Relaxed point defects in CsAgZrTe3 (Cmcm)

Each is one defect in a periodic cell, named by the atoms that it adds and removes. Nearby atoms may have rearranged, and its site needn't be the most stable one. Unless it was free, the lattice is the bulk crystal's, which may come from another functional.

Zr in place of one Te atom (Ag8Cs8Te23Zr9, charge +2), relaxed in r2SCAN+rVV10:
48
Lattice="6.3445 -8.3874 0 4.2296 0 -11.1964 10.5741 8.3874 0" pbc="T T T"
Zr 16.992 -0.027 -11.181
Zr 8.071 0.258 -10.999
Zr 13.045 0.126 -10.853
Te 14.9 -2.073 -10.671
Te 6.31 -1.947 -10.664
Te 12.744 6.384 -10.689
Ag 10.491 -0.905 -9.133
Te 10.544 -7.267 -8.457
Te 16.937 1.087 -8.368
Cs 8.442 -4.113 -8.326
Cs 12.661 -4.083 -8.339
Ag 14.84 -0.718 -8.289
Ag 19.006 -0.713 -8.271
Ag 6.424 -0.583 -8.289
Te 8.566 1.173 -8.336
Cs 10.685 4.205 -8.322
Cs 14.804 4.204 -8.306
Te 12.612 0.961 -8.22
Te 10.526 -1.897 -6.194
Te 14.824 -2.085 -5.933
Te 6.359 -1.943 -5.938
Zr 4.245 0.114 -5.89
Te 12.781 6.373 -5.9
Zr 8.476 0.087 -5.751
Zr 16.912 -0.068 -5.748
Zr 12.656 -0.055 -5.397
Te 14.775 1.928 -5.15
Te 6.366 2.094 -5.231
Te 8.47 -6.456 -5.096
Te 10.573 1.993 -5.025
Ag 6.434 0.323 -3.266
Cs 6.28 -4.38 -3.098
Cs 10.648 -4.384 -2.813
Cs 12.672 4.16 -2.779
Te 10.554 7.318 -2.796
Te 12.652 -1.194 -2.723
Ag 10.576 0.645 -2.668
Ag 14.685 0.654 -2.731
Cs 8.443 4.078 -2.662
Ag 2.069 0.757 -2.601
Te 8.544 -1.301 -2.457
Te 4.143 -1.13 -2.517
Zr 6.307 -1.318 -0.749
Te 6.39 1.552 -0.551
Te 8.216 -6.119 -0.363
Te 10.747 2.11 -0.365
Te 14.769 2.07 -0.406
Zr 16.827 0.029 -0.216

Zr in place of one Te atom (Ag8Cs8Te23Zr9, charge +4), relaxed in r2SCAN+rVV10:
48
Lattice="6.3445 -8.3874 0 4.2296 0 -11.1964 10.5741 8.3874 0" pbc="T T T"
Zr 12.649 0.082 -11.095
Zr 8.597 -0.103 -10.9
Te 6.428 -2.166 -10.744
Te 10.619 -2.1 -10.661
Te 14.726 -2.054 -10.73
Te 12.562 6.272 -10.722
Zr 10.54 -6.612 -9.667
Ag 5.649 -0.521 -8.555
Te 17.287 1.012 -8.518
Ag 13.425 7.865 -8.517
Ag 14.997 -0.588 -8.414
Te 12.699 1.065 -8.365
Cs 14.838 4.113 -8.354
Ag 10.484 -0.62 -8.338
Te 8.145 0.974 -8.322
Cs 10.525 4.161 -8.322
Cs 12.786 -3.988 -8.172
Cs 8.335 -3.952 -8.146
Te 12.776 6.472 -6.191
Te 6.291 -1.809 -6.132
Te 10.533 -1.958 -5.951
Te 14.806 -1.942 -6.044
Zr 16.924 0.047 -5.758
Zr 12.636 0.039 -5.624
Zr 8.439 0.057 -5.301
Te 8.532 -6.35 -5.244
Zr 4.202 -0.055 -5.211
Te 6.263 2.038 -5.186
Te 14.847 2.024 -5.212
Te 10.532 2.069 -5.15
Te 10.649 7.182 -3.05
Cs 6.371 -4.194 -2.927
Ag 14.978 0.626 -2.886
Ag 2.071 0.675 -2.881
Cs 12.765 4.102 -2.867
Cs 10.564 -4.204 -2.752
Te 12.715 -0.994 -2.794
Ag 6.353 0.724 -2.796
Ag 10.538 0.721 -2.765
Cs 8.402 4.158 -2.777
Te 8.432 -1.08 -2.694
Te 4.224 -1.078 -2.629
Te 8.346 -6.544 -0.354
Te 14.939 1.878 -0.407
Te 6.261 1.986 -0.354
Te 10.573 2.026 -0.37
Zr 10.552 7.768 -0.306
Zr 12.469 -0.125 -0.074

Zr in place of one Te atom (Ag8Cs8Te23Zr9, charge +3, atomic moments summing to 0.6 μB), loosely relaxed in r2SCAN+rVV10:
48
Lattice="6.3445 -8.3874 0 4.2296 0 -11.1964 10.5741 8.3874 0" pbc="T T T"
Zr 17.017 -0.034 -11.182
Zr 8.008 0.231 -10.962
Zr 13.1 0.129 -10.811
Te 12.73 6.37 -10.699
Te 14.901 -2.073 -10.646
Te 6.271 -1.958 -10.646
Ag 10.503 -0.874 -9.152
Te 10.535 -7.263 -8.466
Te 16.942 1.079 -8.377
Cs 8.433 -4.124 -8.309
Cs 12.672 -4.078 -8.34
Ag 14.829 -0.71 -8.271
Ag 19.011 -0.715 -8.281
Ag 6.424 -0.58 -8.275
Te 8.56 1.185 -8.347
Cs 10.677 4.219 -8.275
Cs 14.791 4.184 -8.277
Te 12.611 0.985 -8.225
Te 10.516 -1.882 -6.204
Te 14.818 -2.075 -5.922
Te 6.365 -1.921 -5.917
Zr 4.242 0.119 -5.924
Te 12.793 6.391 -5.898
Zr 16.913 -0.073 -5.768
Zr 8.478 0.096 -5.763
Zr 12.654 -0.064 -5.372
Te 6.363 2.089 -5.253
Te 14.764 1.905 -5.159
Te 8.479 -6.477 -5.118
Te 10.571 1.98 -5.019
Ag 6.429 0.303 -3.303
Cs 6.289 -4.406 -3.095
Cs 10.635 -4.373 -2.839
Cs 12.67 4.154 -2.796
Te 10.556 7.32 -2.806
Te 12.667 -1.208 -2.721
Ag 10.621 0.649 -2.656
Ag 14.69 0.651 -2.724
Cs 8.459 4.087 -2.681
Ag 2.06 0.763 -2.615
Te 4.135 -1.134 -2.502
Te 8.561 -1.294 -2.448
Zr 6.315 -1.263 -0.774
Te 6.377 1.545 -0.555
Te 8.238 -6.121 -0.378
Te 14.773 2.067 -0.403
Te 10.728 2.104 -0.34
Zr 16.814 0.014 -0.227

Zr in place of one Cs atom (Ag8Cs7Te24Zr9, charge +3), relaxed in r2SCAN+rVV10:
48
Lattice="6.3445 -8.3874 0 4.2296 0 -11.1964 10.5741 8.3874 0" pbc="T T T"
Zr 4.4 0.015 -11
Te 6.32 -2.139 -10.816
Te 10.639 -2.135 -10.758
Te 14.959 -2.038 -10.63
Te 12.545 6.358 -10.572
Ag 14.088 -0.516 -8.524
Te 10.886 -7.212 -8.387
Cs 8.494 -4.253 -8.424
Cs 12.917 -4.209 -8.385
Zr 16.859 -1.744 -8.389
Ag 6.476 -0.847 -8.441
Ag 10.66 -0.819 -8.363
Te 16.908 0.934 -8.396
Te 8.529 0.976 -8.443
Cs 14.737 4.166 -8.376
Te 12.308 1.417 -8.321
Ag 13.236 7.775 -8.318
Te 14.866 -1.925 -6.232
Te 12.446 6.293 -6.166
Te 6.301 -2.129 -6.04
Te 10.611 -2.118 -6.001
Zr 8.464 -0.139 -5.833
Zr 12.485 0.129 -5.832
Zr 4.347 -0.056 -5.47
Te 8.498 -6.443 -5.232
Zr 16.899 0.064 -5.227
Te 14.762 1.963 -5.2
Te 6.372 1.882 -5.131
Te 10.404 1.961 -5.135
Te 4.204 -1.245 -2.85
Te 12.714 -1.128 -2.899
Ag 2.152 0.605 -2.863
Cs 6.375 -4.329 -2.79
Te 8.467 -1.195 -2.826
Ag 14.834 0.668 -2.796
Cs 12.642 4.024 -2.849
Cs 10.603 -4.301 -2.744
Ag 6.28 0.549 -2.744
Ag 10.573 0.628 -2.733
Cs 8.437 4.118 -2.737
Te 10.572 7.225 -2.72
Te 8.551 -6.47 -0.459
Zr 12.729 0.048 -0.383
Te 6.327 1.909 -0.412
Te 14.858 1.946 -0.39
Zr 8.384 -0.096 -0.267
Te 10.536 1.929 -0.348
Zr 4.291 -0.16 -0.034

Zr in place of one Ag atom (Ag7Cs8Te24Zr9, charge +3), relaxed in r2SCAN+rVV10:
48
Lattice="6.3445 -8.3874 0 4.2296 0 -11.1964 10.5741 8.3874 0" pbc="T T T"
Zr 16.989 -0.049 -11.002
Te 14.821 -2.057 -10.803
Te 6.36 -2.03 -10.806
Te 12.705 6.323 -10.799
Te 10.58 -1.881 -10.604
Cs 14.839 4.245 -8.457
Te 10.526 -7.276 -8.422
Cs 8.415 -4.166 -8.394
Ag 6.096 -0.816 -8.381
Ag 15.075 -0.827 -8.407
Ag 19.046 -0.742 -8.414
Zr 10.572 -0.184 -8.398
Te 8.195 1.125 -8.369
Te 12.959 1.112 -8.424
Te 16.977 1.097 -8.385
Cs 10.58 4.241 -8.391
Cs 12.675 -4.119 -8.34
Te 10.548 -1.872 -6.183
Te 6.321 -2.052 -5.979
Te 14.804 -2.039 -5.995
Te 12.681 6.327 -6.029
Zr 4.153 -0.04 -5.811
Zr 16.932 -0.031 -5.523
Zr 8.261 0.052 -5.435
Zr 12.819 -0.003 -5.336
Te 10.572 1.953 -5.312
Te 14.842 2.034 -5.227
Te 8.453 -6.402 -5.141
Te 6.266 2.01 -5.12
Ag 10.52 0.665 -2.924
Ag 14.847 0.685 -2.865
Cs 10.581 -4.263 -2.786
Te 8.459 -1.165 -2.806
Te 4.218 -1.06 -2.845
Te 12.694 -1.093 -2.771
Cs 8.458 4.113 -2.82
Cs 12.71 4.133 -2.848
Te 10.571 7.248 -2.807
Cs 6.31 -4.221 -2.729
Ag 2.048 0.699 -2.725
Ag 6.411 0.678 -2.687
Te 10.65 1.999 -0.498
Te 8.425 -6.348 -0.366
Te 14.797 1.965 -0.447
Zr 4.1 0.001 -0.272
Te 6.361 1.944 -0.282
Zr 8.656 0.043 -0.179
Zr 10.563 8.348 -0.1
